Relaxed surfaces of Li2CuGe (P63/mmc)

Miller indices refer to the conventional cell with roughly a = 4.2 Å, c = 7.8 Å. A slab's termination, or an adsorbate's site, needn't be the most stable one. Unless it was free, the lattice is the bulk crystal's, which may come from another functional.

A (0001) slab (4 Cu, 4 Ge and 8 Li atoms), relaxed in RPBE:
16
Lattice="4.1892 0 0 -2.0946 3.628 0 0 0 29.8321" pbc="T T F"
Li 0 2.419 7.198
Cu 0 0 8.519
Ge 2.095 1.209 8.469
Li 0 2.419 9.932
Li 2.095 1.209 11.37
Cu 0 0 12.752
Ge 0 2.419 12.782
Li 2.095 1.209 14.178
Li 0 2.419 15.654
Ge 2.095 1.209 17.05
Cu 0 0 17.08
Li 0 2.419 18.462
Li 2.095 1.209 19.9
Cu 0 0 21.313
Ge 0 2.419 21.363
Li 2.095 1.209 22.634

A (0001) slab with H added as an adsorbate (12 Cu, 12 Ge, 1 H and 24 Li atoms), relaxed in RPBE with the first 24 atoms held:
49
Lattice="0 7.256 0 -6.2839 3.628 0 0 0 29.8321" pbc="T T F"
Li -4.189 2.419 5.948
Li 0 2.419 5.948
Li -2.095 6.047 5.948
Ge -2.095 1.209 7.219
Ge -4.189 4.837 7.219
Ge 0 4.837 7.219
Cu 0 0 7.269
Cu -2.095 3.628 7.269
Cu -4.189 7.256 7.269
Li -4.189 2.419 8.682
Li 0 2.419 8.682
Li -2.095 6.047 8.682
Li -2.095 1.209 10.12
Li -4.189 4.837 10.12
Li 0 4.837 10.12
Cu 0 0 11.502
Ge -4.189 2.419 11.532
Ge 0 2.419 11.532
Cu -2.095 3.628 11.502
Ge -2.095 6.047 11.532
Cu -4.189 7.256 11.502
Li -2.095 1.209 12.928
Li -4.189 4.837 12.928
Li 0 4.837 12.928
Li -4.188 2.418 14.381
Li 0 2.42 14.421
Li -2.096 6.046 14.421
Ge -2.099 1.212 15.822
Ge -4.188 4.834 15.821
Ge -6.28 8.466 15.821
Cu -0.002 0.001 15.88
Cu -2.092 3.629 15.895
Cu -4.189 7.253 15.895
Li -4.197 2.423 17.128
Li -6.282 6.038 17.243
Li -2.086 6.05 17.243
Li -0.023 4.812 18.648
Li -4.179 4.87 18.648
Li -2.071 1.196 18.65
Cu -0.016 0.009 19.989
Cu -2.069 3.636 20.01
Cu -4.183 7.229 20.01
Ge -4.184 2.416 20.139
Ge -6.278 6.044 20.144
Ge -2.089 6.043 20.144
Li -2.046 1.181 21.409
Li -0.03 4.816 21.409
Li -4.186 4.874 21.409
H -4.209 2.43 21.786

A (0001) slab with H added as an adsorbate (12 Cu, 12 Ge, 1 H and 24 Li atoms), relaxed in RPBE with the first 24 atoms held:
49
Lattice="0 7.256 0 -6.2839 3.628 0 0 0 29.8321" pbc="T T F"
Li -4.189 2.419 5.948
Li 0 2.419 5.948
Li -2.095 6.047 5.948
Ge -2.095 1.209 7.219
Ge -4.189 4.837 7.219
Ge 0 4.837 7.219
Cu 0 0 7.269
Cu -2.095 3.628 7.269
Cu -4.189 7.256 7.269
Li -4.189 2.419 8.682
Li 0 2.419 8.682
Li -2.095 6.047 8.682
Li -2.095 1.209 10.12
Li -4.189 4.837 10.12
Li 0 4.837 10.12
Cu 0 0 11.502
Ge -4.189 2.419 11.532
Ge 0 2.419 11.532
Cu -2.095 3.628 11.502
Ge -2.095 6.047 11.532
Cu -4.189 7.256 11.502
Li -2.095 1.209 12.928
Li -4.189 4.837 12.928
Li 0 4.837 12.928
Li -4.198 2.424 14.4
Li 0 2.414 14.415
Li -2.09 6.049 14.415
Ge -2.094 1.209 15.843
Cu -2.095 3.628 15.839
Ge -4.194 4.834 15.822
Ge 0 4.843 15.822
Cu -4.189 7.256 15.839
Cu -0.006 0.003 15.908
Li -4.18 2.413 17.172
Li -2.124 6.008 17.219
Li -6.265 6.092 17.219
Li -1.898 1.096 18.666
Li -4.194 4.831 18.674
Li -6.28 8.472 18.674
Ge -4.102 2.368 20.068
Cu -2.032 3.61 20.133
Cu -4.142 7.211 20.133
Ge -6.235 6.028 20.166
Ge -2.054 6.013 20.166
Cu -6.238 3.601 20.327
Li -2.039 1.177 21.453
H -5.075 2.93 21.458
Li -4.124 4.851 21.466
Li -6.263 8.402 21.466

A (0001) slab with CO added as an adsorbate (1 C, 12 Cu, 12 Ge, 24 Li and 1 O atoms), relaxed in RPBE with the first 24 atoms held:
50
Lattice="0 7.256 0 -6.2839 3.628 0 0 0 29.8321" pbc="T T F"
Li -4.189 2.419 5.948
Li 0 2.419 5.948
Li -2.095 6.047 5.948
Ge -2.095 1.209 7.219
Ge -4.189 4.837 7.219
Ge 0 4.837 7.219
Cu 0 0 7.269
Cu -2.095 3.628 7.269
Cu -4.189 7.256 7.269
Li -4.189 2.419 8.682
Li 0 2.419 8.682
Li -2.095 6.047 8.682
Li -2.095 1.209 10.12
Li -4.189 4.837 10.12
Li 0 4.837 10.12
Cu 0 0 11.502
Ge -4.189 2.419 11.532
Ge 0 2.419 11.532
Cu -2.095 3.628 11.502
Ge -2.095 6.047 11.532
Cu -4.189 7.256 11.502
Li -2.095 1.209 12.928
Li -4.189 4.837 12.928
Li 0 4.837 12.928
Li -4.189 2.419 14.422
Li 0 2.418 14.422
Li -2.095 6.047 14.422
Ge -2.095 1.21 15.828
Ge -4.189 4.838 15.828
Ge 0 4.837 15.827
Cu 0 0.001 15.853
Cu -2.095 3.628 15.854
Cu -4.189 7.256 15.854
Li 0 2.426 17.249
Li -2.087 6.043 17.248
Li -4.196 9.671 17.248
Li -2.096 1.209 18.7
Li -4.188 4.837 18.7
Li 0 4.838 18.739
Cu 0 0 20.136
Cu -2.094 3.628 20.14
Cu -4.19 7.256 20.14
Ge 0 2.42 20.172
Ge -2.092 6.046 20.18
Ge -4.192 9.674 20.18
Li -2.095 1.21 21.479
Li -4.189 4.838 21.479
Li 0 4.822 21.59
C 0 5.417 23.658
O 0 5.875 24.709
